Relaxed point defects in KCuHfSe3 (Pnma)

Each is one defect in a periodic cell, named by the atoms that it adds and removes. Nearby atoms may have rearranged, and its site needn't be the most stable one. Unless it was free, the lattice is the bulk crystal's, which may come from another functional.

One Se vacancy (Cu12Hf12K12Se35, charge +2), relaxed in r2SCAN:
71
Lattice="0 0 -10.3023 0 -11.6593 0 -14.8867 0 0" pbc="T T T"
K -4.094 -10.694 -9.995
K -4.068 -6.807 -9.92
K -4.072 -2.912 -9.919
Se -1.365 -8.828 -9.567
Se -1.392 -4.859 -9.599
Se -1.37 -0.893 -9.565
Cu -7.295 -8.744 -9.345
Cu -7.291 -4.858 -9.348
Cu -7.294 -0.97 -9.346
Hf -14.48 -10.693 -8.99
Se -8.771 -10.687 -9.031
Se -8.766 -6.796 -9.025
Se -8.764 -2.919 -9.026
Hf -14.73 -6.788 -8.518
Hf -14.727 -2.934 -8.525
Se -13.052 -8.793 -7.791
Se -13.051 -4.863 -7.785
Se -13.042 -0.937 -7.803
Se -5.524 -8.754 -7.661
Se -5.529 -4.862 -7.661
Se -5.525 -0.967 -7.662
Hf -7.236 -10.692 -6.952
Hf -7.224 -6.809 -6.953
Hf -7.223 -2.918 -6.952
Se -1.414 -6.83 -6.43
Se -1.417 -2.895 -6.437
Cu -14.805 -4.86 -6.097
Cu -14.501 -8.276 -6.011
Cu -14.498 -1.454 -6.027
Se -8.774 -8.75 -5.864
Se -8.758 -4.863 -5.863
Se -8.773 -0.974 -5.865
K -11.348 -10.694 -5.512
K -11.306 -6.777 -5.535
K -11.303 -2.944 -5.528
K -3.582 -8.732 -4.765
K -3.587 -4.856 -4.817
K -3.586 -0.982 -4.773
Se -6.12 -10.687 -4.438
Se -6.122 -6.804 -4.437
Se -6.122 -2.911 -4.436
Cu -0.215 -6.713 -4.155
Cu -0.221 -3.008 -4.161
Se -13.527 -8.679 -3.88
Se -13.563 -4.857 -3.88
Se -13.539 -1.038 -3.892
Cu -14.723 -10.686 -3.82
Hf -7.669 -8.743 -3.349
Hf -7.658 -4.857 -3.344
Hf -7.669 -0.969 -3.349
Se -9.364 -10.688 -2.634
Se -1.861 -10.686 -2.587
Se -9.361 -6.799 -2.64
Se -9.36 -2.92 -2.64
Se -1.951 -6.779 -2.491
Se -1.954 -2.939 -2.49
Hf -0.277 -8.647 -1.816
Hf -0.193 -4.862 -1.779
Hf -0.281 -1.071 -1.819
Se -6.123 -8.741 -1.277
Se -6.115 -4.859 -1.272
Se -6.123 -0.976 -1.278
Cu -7.592 -10.687 -0.957
Cu -7.594 -6.799 -0.956
Cu -7.593 -2.917 -0.955
Se -13.391 -10.693 -0.914
Se -13.561 -6.815 -0.699
Se -13.563 -2.908 -0.708
K -10.799 -8.709 -0.356
K -10.843 -4.856 -0.369
K -10.793 -1.012 -0.354

One Se vacancy (Cu12Hf12K12Se35, charge +1, atomic moments summing to 0.6 μB), relaxed in r2SCAN:
71
Lattice="0 0 -10.3023 0 -11.6593 0 -14.8867 0 0" pbc="T T T"
K -4.052 -10.69 -10.022
K -4.026 -6.815 -9.931
K -4.027 -2.909 -9.929
Se -1.374 -8.824 -9.567
Se -1.404 -4.86 -9.603
Se -1.377 -0.895 -9.567
Cu -7.296 -8.744 -9.346
Cu -7.293 -4.858 -9.349
Cu -7.295 -0.97 -9.346
Hf -14.475 -10.693 -8.996
Se -8.773 -10.688 -9.034
Se -8.768 -6.797 -9.028
Se -8.768 -2.919 -9.028
Hf -14.721 -2.928 -8.55
Hf -14.723 -6.788 -8.545
Se -13.041 -8.793 -7.787
Se -13.047 -4.861 -7.784
Se -13.024 -0.936 -7.806
Se -5.53 -8.755 -7.662
Se -5.533 -4.861 -7.663
Se -5.529 -0.966 -7.662
Hf -7.24 -10.693 -6.951
Hf -7.227 -6.808 -6.952
Hf -7.226 -2.918 -6.952
Se -1.418 -2.887 -6.452
Se -1.415 -6.833 -6.441
Cu -14.806 -4.859 -6.099
Cu -14.499 -8.271 -6.014
Cu -14.494 -1.455 -6.036
Se -8.782 -8.75 -5.864
Se -8.763 -4.862 -5.86
Se -8.782 -0.976 -5.864
K -11.403 -10.691 -5.521
K -11.352 -6.771 -5.55
K -11.35 -2.95 -5.548
K -3.538 -4.857 -4.791
K -3.533 -8.727 -4.73
K -3.531 -0.989 -4.734
Se -6.114 -10.687 -4.441
Se -6.117 -6.804 -4.44
Se -6.117 -2.912 -4.44
Cu -0.219 -6.711 -4.158
Cu -0.225 -3.009 -4.167
Se -13.532 -8.679 -3.878
Se -13.568 -4.857 -3.881
Se -13.543 -1.039 -3.896
Cu -14.728 -10.687 -3.794
Hf -7.667 -8.744 -3.351
Hf -7.666 -0.97 -3.351
Hf -7.656 -4.858 -3.342
Se -9.359 -10.69 -2.633
Se -1.88 -10.689 -2.588
Se -9.356 -6.8 -2.637
Se -9.356 -2.92 -2.637
Se -1.964 -6.78 -2.5
Se -1.963 -2.938 -2.499
Hf -0.276 -8.635 -1.795
Hf -0.204 -4.862 -1.758
Hf -0.276 -1.083 -1.8
Se -6.12 -8.741 -1.277
Se -6.111 -4.859 -1.27
Se -6.12 -0.977 -1.277
Cu -7.588 -10.687 -0.958
Cu -7.59 -6.799 -0.956
Cu -7.59 -2.917 -0.955
Se -13.388 -10.695 -0.913
Se -13.538 -6.808 -0.7
Se -13.54 -2.915 -0.705
K -10.899 -4.86 -0.353
K -10.837 -8.708 -0.343
K -10.834 -1.012 -0.344

One K vacancy (Cu12Hf12K11Se36, charge -1), loosely relaxed in r2SCAN:
71
Lattice="0 0 -10.3023 0 -11.6593 0 -14.8867 0 0" pbc="T T T"
K -3.966 -10.681 -9.93
K -3.963 -6.792 -9.925
K -3.964 -2.917 -9.926
Se -1.34 -8.743 -9.627
Se -1.334 -4.854 -9.614
Se -1.352 -0.963 -9.623
Cu -7.289 -8.743 -9.366
Cu -7.293 -0.973 -9.362
Cu -7.311 -4.861 -9.349
Se -8.764 -10.688 -9.057
Se -8.785 -6.808 -9.044
Se -8.78 -2.913 -9.04
Hf -14.694 -10.684 -8.484
Hf -14.691 -6.814 -8.494
Hf -14.691 -2.889 -8.496
Se -13.017 -8.753 -7.788
Se -13.006 -4.855 -7.777
Se -13.015 -0.958 -7.779
Se -5.535 -8.738 -7.673
Se -5.56 -4.853 -7.661
Se -5.542 -0.971 -7.67
Hf -7.259 -10.682 -6.955
Hf -7.256 -6.819 -6.947
Hf -7.255 -2.899 -6.945
Se -1.368 -10.69 -6.416
Se -1.353 -6.795 -6.415
Se -1.351 -2.915 -6.415
Cu -14.766 -8.747 -6.098
Cu -14.763 -4.856 -6.095
Cu -14.767 -0.97 -6.097
Se -8.792 -4.853 -5.85
Se -8.772 -0.946 -5.853
Se -8.774 -8.76 -5.843
K -11.414 -6.937 -5.512
K -11.413 -2.779 -5.513
K -3.464 -8.733 -4.782
K -3.467 -4.855 -4.785
K -3.468 -0.976 -4.78
Se -6.07 -10.68 -4.459
Se -6.094 -6.79 -4.454
Se -6.095 -2.918 -4.452
Cu -0.174 -10.688 -4.201
Cu -0.124 -6.804 -4.196
Cu -0.12 -2.904 -4.202
Se -13.567 -8.77 -3.896
Se -13.531 -4.856 -3.899
Se -13.566 -0.941 -3.895
Hf -7.63 -8.751 -3.354
Hf -7.633 -4.854 -3.351
Hf -7.629 -0.95 -3.354
Se -9.309 -10.682 -2.638
Se -9.318 -6.8 -2.631
Se -9.317 -2.906 -2.63
Se -1.916 -10.684 -2.5
Se -1.894 -6.794 -2.518
Se -1.89 -2.921 -2.522
Hf -0.198 -8.746 -1.834
Hf -0.189 -4.861 -1.818
Hf -0.198 -0.972 -1.834
Se -6.076 -8.739 -1.273
Se -6.094 -4.861 -1.263
Se -6.076 -0.981 -1.27
Cu -7.554 -10.689 -0.962
Cu -7.564 -6.807 -0.947
Cu -7.562 -2.915 -0.946
Se -13.572 -10.683 -0.701
Se -13.556 -6.806 -0.705
Se -13.55 -2.913 -0.713
K -10.922 -8.754 -0.374
K -10.92 -4.854 -0.367
K -10.922 -0.953 -0.372

One Cu vacancy (Cu11Hf12K12Se36, charge -1), relaxed in r2SCAN:
71
Lattice="0 0 -10.3023 0 -11.6593 0 -14.8867 0 0" pbc="T T T"
K -3.939 -10.685 -9.922
K -3.937 -6.8 -9.922
K -3.943 -2.912 -9.935
Se -1.342 -8.745 -9.603
Se -1.336 -4.857 -9.595
Se -1.338 -0.962 -9.601
Cu -7.316 -8.745 -9.353
Cu -7.319 -4.858 -9.354
Cu -7.319 -0.972 -9.354
Se -8.794 -10.687 -9.04
Se -8.794 -6.801 -9.041
Se -8.797 -2.915 -9.04
Hf -14.688 -10.647 -8.453
Hf -14.687 -6.835 -8.455
Hf -14.689 -2.906 -8.505
Se -12.969 -8.746 -7.831
Se -12.985 -4.85 -7.801
Se -12.983 -0.974 -7.798
Se -5.563 -8.744 -7.665
Se -5.567 -4.855 -7.668
Se -5.567 -0.972 -7.668
Hf -7.261 -10.688 -6.955
Hf -7.261 -6.804 -6.956
Hf -7.265 -2.916 -6.953
Se -1.293 -10.67 -6.391
Se -1.292 -6.825 -6.397
Se -1.329 -2.916 -6.418
Cu -14.754 -4.876 -6.117
Cu -14.752 -0.966 -6.11
Se -8.791 -8.746 -5.839
Se -8.797 -4.864 -5.84
Se -8.797 -0.967 -5.839
K -11.498 -10.651 -5.554
K -11.498 -6.837 -5.551
K -11.455 -2.913 -5.528
K -3.385 -8.747 -4.814
K -3.409 -4.883 -4.828
K -3.411 -0.949 -4.829
Se -6.089 -10.683 -4.458
Se -6.09 -6.802 -4.458
Se -6.089 -2.912 -4.459
Cu -0.139 -10.68 -4.196
Cu -0.137 -6.808 -4.2
Cu -0.122 -2.911 -4.207
Se -13.573 -8.744 -3.881
Se -13.543 -4.858 -3.885
Se -13.54 -0.968 -3.881
Hf -7.626 -8.742 -3.339
Hf -7.623 -4.858 -3.343
Hf -7.623 -0.966 -3.344
Se -9.322 -10.687 -2.633
Se -9.321 -6.802 -2.632
Se -9.32 -2.914 -2.633
Se -1.903 -10.689 -2.503
Se -1.903 -6.801 -2.508
Se -1.897 -2.915 -2.532
Hf -0.16 -8.745 -1.836
Hf -0.201 -4.875 -1.808
Hf -0.202 -0.961 -1.809
Se -6.089 -8.746 -1.256
Se -6.09 -4.859 -1.257
Se -6.091 -0.972 -1.258
Cu -7.569 -10.688 -0.946
Cu -7.568 -6.803 -0.946
Cu -7.568 -2.916 -0.946
Se -13.56 -10.703 -0.693
Se -13.555 -6.791 -0.693
Se -13.549 -2.917 -0.707
K -10.942 -4.863 -0.374
K -10.943 -0.965 -0.374
K -10.986 -8.745 -0.336

One Hf vacancy (Cu12Hf11K12Se36, charge -4), relaxed in r2SCAN:
71
Lattice="0 0 -10.3023 0 -11.6593 0 -14.8867 0 0" pbc="T T T"
K -3.871 -6.764 -9.969
K -3.871 -2.958 -9.968
K -3.77 -10.693 -9.813
Se -1.374 -8.654 -9.655
Se -1.375 -1.068 -9.654
Se -1.289 -4.86 -9.64
Cu -7.307 -8.744 -9.341
Cu -7.308 -4.859 -9.338
Cu -7.308 -0.973 -9.34
Se -8.783 -10.688 -9.019
Se -8.786 -6.801 -9.021
Se -8.786 -2.916 -9.021
Hf -14.623 -6.936 -8.562
Hf -14.621 -2.785 -8.555
Se -12.895 -8.604 -7.762
Se -13.014 -4.864 -7.822
Se -12.895 -1.12 -7.758
Se -5.561 -8.744 -7.656
Se -5.563 -4.86 -7.654
Se -5.562 -0.975 -7.655
Hf -7.255 -10.691 -6.916
Hf -7.254 -6.815 -6.92
Hf -7.254 -2.908 -6.919
Se -1.353 -6.796 -6.483
Se -1.351 -2.924 -6.475
Se -1.333 -10.686 -6.401
Cu -14.771 -8.75 -6.177
Cu -14.775 -0.96 -6.163
Cu -14.778 -4.859 -6.144
Se -8.81 -8.755 -5.82
Se -8.807 -4.863 -5.829
Se -8.811 -0.972 -5.819
K -11.655 -10.691 -5.669
K -11.525 -6.789 -5.53
K -11.523 -2.938 -5.528
K -3.33 -8.78 -4.814
K -3.377 -4.862 -4.814
K -3.336 -0.941 -4.819
Se -6.07 -10.687 -4.432
Se -6.07 -6.804 -4.435
Se -6.071 -2.912 -4.434
Cu -0.214 -10.713 -4.262
Cu -0.147 -6.788 -4.284
Cu -0.143 -2.932 -4.283
Se -13.616 -8.742 -3.905
Se -13.568 -4.86 -3.893
Se -13.604 -0.985 -3.89
Hf -7.626 -8.752 -3.331
Hf -7.632 -4.859 -3.343
Hf -7.626 -0.965 -3.33
Se -9.318 -10.69 -2.597
Se -9.318 -6.805 -2.598
Se -1.909 -6.802 -2.58
Se -9.318 -2.915 -2.598
Se -1.905 -2.916 -2.58
Se -1.932 -10.692 -2.468
Hf -0.28 -4.857 -1.816
Hf -0.196 -8.815 -1.685
Hf -0.19 -0.896 -1.679
Se -6.087 -4.86 -1.251
Se -6.074 -8.751 -1.24
Se -6.074 -0.969 -1.239
Cu -7.558 -10.688 -0.926
Cu -7.556 -6.806 -0.927
Cu -7.557 -2.912 -0.926
Se -13.529 -10.687 -0.782
Se -13.524 -6.791 -0.78
Se -13.525 -2.931 -0.776
K -11.001 -4.86 -0.282
K -11.037 -8.767 -0.238
K -11.041 -0.95 -0.231

One Hf vacancy (Cu12Hf11K12Se36, charge -2), relaxed in r2SCAN:
71
Lattice="0 0 -10.3023 0 -11.6593 0 -14.8867 0 0" pbc="T T T"
K -3.894 -6.771 -9.982
K -3.899 -2.956 -9.975
K -3.827 -10.698 -9.869
Se -1.381 -8.679 -9.622
Se -1.308 -4.866 -9.614
Se -1.388 -1.049 -9.601
Cu -7.3 -8.743 -9.338
Cu -7.302 -4.858 -9.335
Cu -7.302 -0.972 -9.337
Se -8.775 -10.686 -9.016
Se -8.776 -6.8 -9.018
Se -8.777 -2.915 -9.017
Hf -14.585 -6.927 -8.622
Hf -14.589 -2.787 -8.594
Se -12.869 -8.589 -7.787
Se -13.016 -4.864 -7.818
Se -12.916 -1.116 -7.73
Se -5.553 -8.746 -7.65
Se -5.555 -4.861 -7.647
Se -5.555 -0.976 -7.649
Hf -7.248 -10.693 -6.928
Hf -7.245 -6.815 -6.932
Hf -7.245 -2.914 -6.931
Se -1.319 -6.823 -6.5
Se -1.339 -2.92 -6.472
Se -1.271 -10.664 -6.41
Cu -14.704 -8.731 -6.215
Cu -14.792 -4.867 -6.139
Cu -14.786 -0.957 -6.115
Se -8.788 -8.752 -5.824
Se -8.781 -4.865 -5.832
Se -8.788 -0.972 -5.824
K -11.578 -10.695 -5.672
K -11.49 -6.79 -5.52
K -11.475 -2.947 -5.533
K -3.389 -8.776 -4.801
K -3.421 -4.862 -4.805
K -3.39 -0.934 -4.813
Se -6.087 -10.688 -4.424
Se -6.089 -6.804 -4.428
Se -6.089 -2.91 -4.427
Cu -0.211 -10.783 -4.29
Cu -0.131 -6.798 -4.299
Cu -0.18 -2.952 -4.293
Se -13.663 -8.778 -3.946
Se -13.601 -4.846 -3.904
Se -13.636 -1.009 -3.874
Hf -7.632 -8.748 -3.317
Hf -7.634 -4.855 -3.327
Hf -7.633 -0.965 -3.315
Se -9.321 -10.69 -2.599
Se -9.32 -6.803 -2.6
Se -1.908 -6.796 -2.588
Se -9.321 -2.915 -2.597
Se -1.923 -2.905 -2.566
Se -1.935 -10.692 -2.475
Hf -0.318 -4.832 -1.786
Hf -0.236 -8.789 -1.635
Hf -0.227 -0.877 -1.615
Se -6.079 -8.749 -1.241
Se -6.091 -4.859 -1.249
Se -6.081 -0.97 -1.239
Cu -7.559 -10.687 -0.926
Cu -7.557 -6.805 -0.926
Cu -7.559 -2.913 -0.925
Se -13.523 -10.676 -0.817
Se -13.508 -6.783 -0.828
Se -13.518 -2.926 -0.787
K -11.007 -8.762 -0.25
K -10.963 -4.855 -0.277
K -11.024 -0.947 -0.209

One Hf vacancy (Cu12Hf11K12Se36, charge -3, atomic moments summing to 0.8 μB), relaxed in r2SCAN:
71
Lattice="0 0 -10.3023 0 -11.6593 0 -14.8867 0 0" pbc="T T T"
K -3.852 -6.762 -9.979
K -3.856 -2.958 -9.978
K -3.762 -10.694 -9.829
Se -1.369 -8.664 -9.65
Se -1.286 -4.855 -9.638
Se -1.37 -1.058 -9.642
Cu -7.307 -8.742 -9.33
Cu -7.309 -4.857 -9.326
Cu -7.309 -0.971 -9.329
Se -8.78 -10.685 -9.009
Se -8.783 -6.799 -9.011
Se -8.784 -2.914 -9.01
Hf -14.607 -6.932 -8.593
Hf -14.61 -2.782 -8.573
Se -12.873 -8.592 -7.786
Se -13.014 -4.859 -7.829
Se -12.897 -1.118 -7.757
Se -5.561 -8.744 -7.643
Se -5.562 -4.859 -7.641
Se -5.561 -0.975 -7.643
Hf -7.253 -10.692 -6.918
Hf -7.251 -6.814 -6.922
Hf -7.251 -2.911 -6.922
Se -1.345 -6.811 -6.506
Se -1.355 -2.917 -6.492
Se -1.306 -10.678 -6.425
Cu -14.736 -8.736 -6.206
Cu -14.786 -4.863 -6.151
Cu -14.778 -0.965 -6.155
Se -8.796 -8.753 -5.813
Se -8.791 -4.861 -5.82
Se -8.796 -0.97 -5.81
K -11.655 -10.691 -5.68
K -11.534 -6.786 -5.532
K -11.526 -2.944 -5.538
K -3.323 -8.779 -4.809
K -3.366 -4.859 -4.818
K -3.333 -0.935 -4.821
Se -6.078 -10.687 -4.417
Se -6.077 -6.803 -4.42
Se -6.079 -2.91 -4.421
Cu -0.222 -10.773 -4.289
Cu -0.16 -6.793 -4.298
Cu -0.18 -2.961 -4.299
Se -13.649 -8.766 -3.936
Se -13.583 -4.863 -3.906
Se -13.621 -1.011 -3.9
Hf -7.623 -8.748 -3.307
Hf -7.628 -4.855 -3.319
Hf -7.624 -0.964 -3.305
Se -9.313 -10.689 -2.591
Se -9.314 -6.803 -2.592
Se -1.918 -6.797 -2.585
Se -9.314 -2.914 -2.59
Se -1.921 -2.914 -2.576
Se -1.938 -10.693 -2.477
Hf -0.29 -4.848 -1.82
Hf -0.211 -8.806 -1.682
Hf -0.202 -0.887 -1.669
Se -6.074 -8.748 -1.227
Se -6.088 -4.858 -1.237
Se -6.075 -0.968 -1.225
Cu -7.556 -10.686 -0.915
Cu -7.555 -6.804 -0.916
Cu -7.556 -2.911 -0.915
Se -13.525 -10.68 -0.811
Se -13.515 -6.791 -0.812
Se -13.526 -2.926 -0.786
K -11.017 -4.856 -0.257
K -11.043 -8.764 -0.23
K -11.067 -0.945 -0.2

One Hf vacancy (Cu12Hf11K12Se36, charge -1, atomic moments summing to 0.8 μB), loosely relaxed in r2SCAN:
71
Lattice="0 0 -10.3023 0 -11.6593 0 -14.8867 0 0" pbc="T T T"
K -3.927 -6.784 -9.971
K -3.93 -2.951 -9.967
K -3.876 -10.701 -9.905
Se -1.378 -8.697 -9.62
Se -1.299 -4.862 -9.627
Se -1.381 -1.045 -9.619
Cu -7.296 -8.742 -9.334
Cu -7.299 -4.857 -9.33
Cu -7.299 -0.971 -9.334
Se -8.767 -10.685 -9.009
Se -8.77 -6.8 -9.011
Se -8.77 -2.914 -9.01
Hf -14.589 -6.932 -8.599
Hf -14.589 -2.811 -8.611
Se -13.019 -4.869 -7.824
Se -12.914 -8.613 -7.745
Se -12.92 -1.135 -7.738
Se -5.543 -8.748 -7.647
Se -5.546 -4.861 -7.644
Se -5.545 -0.975 -7.648
Hf -7.239 -10.693 -6.924
Hf -7.237 -6.814 -6.929
Hf -7.237 -2.911 -6.929
Se -1.329 -6.82 -6.478
Se -1.335 -2.913 -6.476
Se -1.295 -10.686 -6.419
Cu -14.756 -8.769 -6.164
Cu -14.778 -0.941 -6.166
Cu -14.792 -4.864 -6.145
Se -8.778 -8.754 -5.811
Se -8.766 -4.863 -5.817
Se -8.776 -0.974 -5.809
K -11.513 -10.703 -5.692
K -11.433 -6.785 -5.53
K -11.429 -2.945 -5.533
K -3.448 -8.759 -4.805
K -3.461 -4.857 -4.818
K -3.445 -0.952 -4.816
Se -6.096 -10.689 -4.421
Se -6.097 -6.803 -4.426
Se -6.096 -2.914 -4.427
Cu -0.198 -10.706 -4.321
Cu -0.136 -6.791 -4.297
Cu -0.162 -2.94 -4.302
Se -13.643 -8.767 -3.94
Se -13.599 -4.846 -3.918
Se -13.656 -0.964 -3.936
Hf -7.638 -8.75 -3.307
Hf -7.636 -4.857 -3.313
Hf -7.638 -0.967 -3.305
Se -9.325 -10.69 -2.593
Se -9.326 -6.805 -2.591
Se -1.899 -6.799 -2.578
Se -9.326 -2.915 -2.59
Se -1.909 -2.904 -2.573
Se -1.93 -10.682 -2.529
Hf -0.308 -4.84 -1.791
Hf -0.243 -8.787 -1.616
Hf -0.247 -0.891 -1.614
Se -6.082 -8.747 -1.239
Se -6.089 -4.86 -1.242
Se -6.083 -0.972 -1.237
Cu -7.555 -10.687 -0.92
Cu -7.555 -6.804 -0.92
Cu -7.555 -2.913 -0.919
Se -13.506 -10.682 -0.837
Se -13.523 -6.793 -0.791
Se -13.526 -2.921 -0.79
K -10.927 -4.854 -0.278
K -10.978 -8.764 -0.238
K -10.989 -0.946 -0.211

One interstitial Se atom (Cu12Hf12K12Se37, charge -2), loosely relaxed in r2SCAN:
73
Lattice="0 0 -10.3023 0 -11.6593 0 -14.8867 0 0" pbc="T T T"
K -3.906 -10.688 -9.937
K -3.932 -6.865 -9.924
K -3.932 -2.85 -9.928
Se -1.274 -8.847 -9.56
Se -1.509 -4.853 -9.622
Se -1.268 -0.868 -9.552
Cu -7.134 -8.694 -9.408
Cu -7.276 -4.862 -9.398
Cu -7.137 -1.029 -9.409
Se -8.501 -10.691 -9.194
Se -8.729 -6.828 -9.105
Se -8.728 -2.895 -9.107
Hf -14.123 -10.687 -8.485
Se -11.494 -10.686 -8.488
Hf -14.869 -6.788 -8.48
Hf -14.869 -2.93 -8.476
Se -5.464 -8.718 -7.652
Se -13.164 -4.857 -7.747
Se -5.53 -4.859 -7.705
Se -5.463 -1.003 -7.654
Se -13.149 -8.352 -7.519
Se -13.149 -1.363 -7.525
Hf -7.195 -10.692 -7.039
Hf -7.217 -6.815 -7.009
Hf -7.217 -2.909 -7.012
Se -1.193 -10.682 -6.495
Se -1.591 -6.749 -6.411
Se -1.586 -2.961 -6.41
Cu -0.058 -4.859 -6.086
Cu -0.067 -8.598 -5.967
Cu -0.064 -1.104 -5.973
Se -8.754 -8.763 -5.911
Se -8.759 -4.861 -5.9
Se -8.753 -0.961 -5.908
K -11.493 -10.687 -5.369
K -11.444 -6.746 -5.417
K -11.441 -2.97 -5.411
K -3.416 -8.806 -4.838
K -3.418 -0.911 -4.839
K -3.499 -4.859 -4.676
Se -6.058 -10.687 -4.504
Se -6.072 -6.797 -4.513
Se -6.073 -2.92 -4.514
Cu -0.208 -10.688 -4.222
Cu -0.304 -6.788 -4.178
Cu -0.301 -2.926 -4.182
Se -13.702 -4.857 -3.896
Se -13.631 -8.694 -3.833
Se -13.631 -1.019 -3.833
Hf -7.585 -8.746 -3.422
Hf -7.593 -4.858 -3.392
Hf -7.583 -0.971 -3.421
Se -9.265 -10.692 -2.684
Se -9.288 -6.795 -2.678
Se -9.284 -2.925 -2.671
Se -1.99 -10.688 -2.535
Se -2.027 -6.822 -2.469
Se -2.024 -2.895 -2.473
Hf -0.291 -8.751 -1.768
Hf -0.31 -4.859 -1.773
Hf -0.288 -0.968 -1.766
Se -6.006 -8.716 -1.366
Se -6.003 -1.001 -1.365
Se -6.046 -4.863 -1.318
Cu -7.423 -10.689 -1.092
Cu -7.527 -6.802 -0.998
Cu -7.516 -2.918 -0.997
Se -13.572 -10.692 -0.844
Se -13.648 -6.765 -0.674
Se -13.647 -2.955 -0.672
K -10.96 -8.693 -0.523
K -10.956 -1.025 -0.521
K -11.012 -4.859 -0.238

One interstitial Se atom (Cu12Hf12K12Se37, charge -1, atomic moments summing to 0.7 μB), loosely relaxed in r2SCAN:
73
Lattice="0 0 -10.3023 0 -11.6593 0 -14.8867 0 0" pbc="T T T"
K -3.937 -10.69 -9.97
K -3.972 -6.862 -9.948
K -3.971 -2.856 -9.949
Se -1.529 -4.857 -9.669
Se -1.294 -8.839 -9.572
Se -1.293 -0.877 -9.574
Cu -7.189 -8.712 -9.421
Cu -7.293 -4.859 -9.406
Cu -7.176 -1.012 -9.422
Se -8.58 -10.696 -9.173
Se -8.748 -6.821 -9.099
Se -8.744 -2.895 -9.099
Hf 0 -6.751 -8.55
Hf -14.885 -2.964 -8.547
Hf -14.258 -10.69 -8.434
Se -11.665 -10.658 -8.097
Se -13.169 -4.858 -7.791
Se -5.501 -8.734 -7.677
Se -13.065 -8.294 -7.685
Se -5.547 -4.86 -7.712
Se -13.065 -1.414 -7.693
Se -5.496 -0.987 -7.671
Hf -7.219 -10.692 -7.02
Hf -7.232 -6.815 -7.004
Hf -7.23 -2.91 -7.005
Se -1.16 -10.686 -6.459
Se -1.513 -6.799 -6.425
Se -1.511 -2.917 -6.423
Cu -14.796 -8.634 -6.063
Cu -0.035 -4.859 -6.115
Cu -14.794 -1.078 -6.066
Se -8.776 -8.761 -5.897
Se -8.775 -4.861 -5.903
Se -8.773 -0.963 -5.899
K -11.428 -6.751 -5.426
K -11.432 -2.966 -5.435
K -11.386 -10.693 -5.027
K -3.436 -8.797 -4.834
K -3.436 -0.92 -4.836
K -3.492 -4.857 -4.744
Se -6.082 -10.69 -4.501
Se -6.089 -6.794 -4.505
Se -6.089 -2.92 -4.506
Cu -0.145 -10.689 -4.195
Cu -0.268 -6.8 -4.21
Cu -0.268 -2.914 -4.212
Se -13.678 -4.858 -3.926
Se -13.605 -8.689 -3.844
Se -13.606 -1.026 -3.844
Hf -7.602 -8.738 -3.408
Hf -7.626 -4.856 -3.39
Hf -7.604 -0.98 -3.408
Se -9.318 -6.806 -2.667
Se -9.319 -2.913 -2.664
Se -9.255 -10.691 -2.611
Se -1.95 -10.689 -2.544
Se -1.998 -6.825 -2.504
Se -1.998 -2.892 -2.504
Hf -0.276 -8.744 -1.779
Hf -0.289 -4.859 -1.828
Hf -0.273 -0.975 -1.778
Se -6.019 -8.712 -1.36
Se -6.014 -1.009 -1.364
Se -6.073 -4.86 -1.32
Cu -7.41 -10.692 -1.045
Cu -7.547 -6.804 -0.999
Cu -7.546 -2.914 -1
Se -13.555 -10.69 -0.778
Se -13.64 -6.767 -0.718
Se -13.64 -2.955 -0.719
K -10.946 -8.739 -0.37
K -10.991 -4.86 -0.294
K -10.953 -0.977 -0.348

One interstitial K atom (Cu12Hf12K13Se36, charge +1), relaxed in r2SCAN:
73
Lattice="0 0 -10.3023 0 -11.6593 0 -14.8867 0 0" pbc="T T T"
K -3.961 -10.699 -9.99
K -3.961 -6.791 -9.991
K -3.942 -2.915 -10.01
Cu -7.221 -8.744 -9.594
Cu -7.135 -4.777 -9.603
Cu -7.137 -1.05 -9.604
Se -8.611 -10.771 -9.378
Se -8.609 -6.715 -9.377
Se -1.358 -4.836 -9.352
Se -1.359 -0.992 -9.351
Se -1.389 -8.742 -9.326
Se -8.701 -2.914 -9.311
K -10.76 -8.743 -8.77
Hf -14.796 -10.719 -8.197
Hf -14.794 -6.768 -8.197
Hf -14.698 -2.914 -8.216
Se -5.53 -8.746 -7.853
Se -5.492 -4.848 -7.831
Se -5.493 -0.984 -7.833
Se -13.022 -4.884 -7.553
Se -13.023 -0.947 -7.552
Se -13.265 -8.746 -7.3
Hf -7.2 -10.716 -7.196
Hf -7.2 -6.78 -7.194
Hf -7.222 -2.918 -7.197
Se -1.448 -10.764 -6.126
Se -8.796 -8.748 -6.113
Se -1.446 -6.727 -6.125
Se -8.767 -4.862 -6.082
Se -1.317 -2.917 -6.125
Se -8.767 -0.975 -6.082
Cu -14.734 -4.862 -5.829
Cu -14.735 -0.969 -5.828
Cu -0.161 -8.746 -5.73
K -11.391 -2.917 -5.423
K -11.425 -10.746 -5.343
K -11.427 -6.747 -5.34
Se -6.052 -10.688 -4.712
Se -6.051 -6.8 -4.71
Se -6.047 -2.915 -4.718
K -3.46 -8.746 -4.472
K -3.452 -4.828 -4.462
K -3.454 -1.003 -4.46
Cu -0.152 -10.747 -3.948
Cu -0.149 -6.741 -3.947
Cu -0.061 -2.914 -3.949
Se -13.63 -8.744 -3.655
Hf -7.531 -8.744 -3.602
Se -13.483 -4.863 -3.612
Hf -7.539 -4.832 -3.599
Se -13.485 -0.962 -3.611
Hf -7.54 -0.996 -3.6
Se -9.202 -10.723 -2.867
Se -9.202 -6.77 -2.866
Se -9.237 -2.917 -2.842
Se -1.809 -2.915 -2.268
Se -1.862 -10.713 -2.242
Se -1.861 -6.777 -2.243
K -11.233 -8.748 -1.634
Se -5.968 -8.747 -1.533
Hf -0.231 -8.746 -1.511
Hf -0.138 -4.857 -1.523
Se -5.954 -4.844 -1.54
Se -5.955 -0.989 -1.54
Hf -0.139 -0.977 -1.522
Cu -7.403 -10.697 -1.244
Cu -7.402 -6.796 -1.242
Cu -7.452 -2.916 -1.195
K -10.854 -4.839 -0.592
K -10.854 -0.993 -0.592
Se -13.521 -10.656 -0.364
Se -13.52 -6.84 -0.364
Se -13.508 -2.918 -0.411
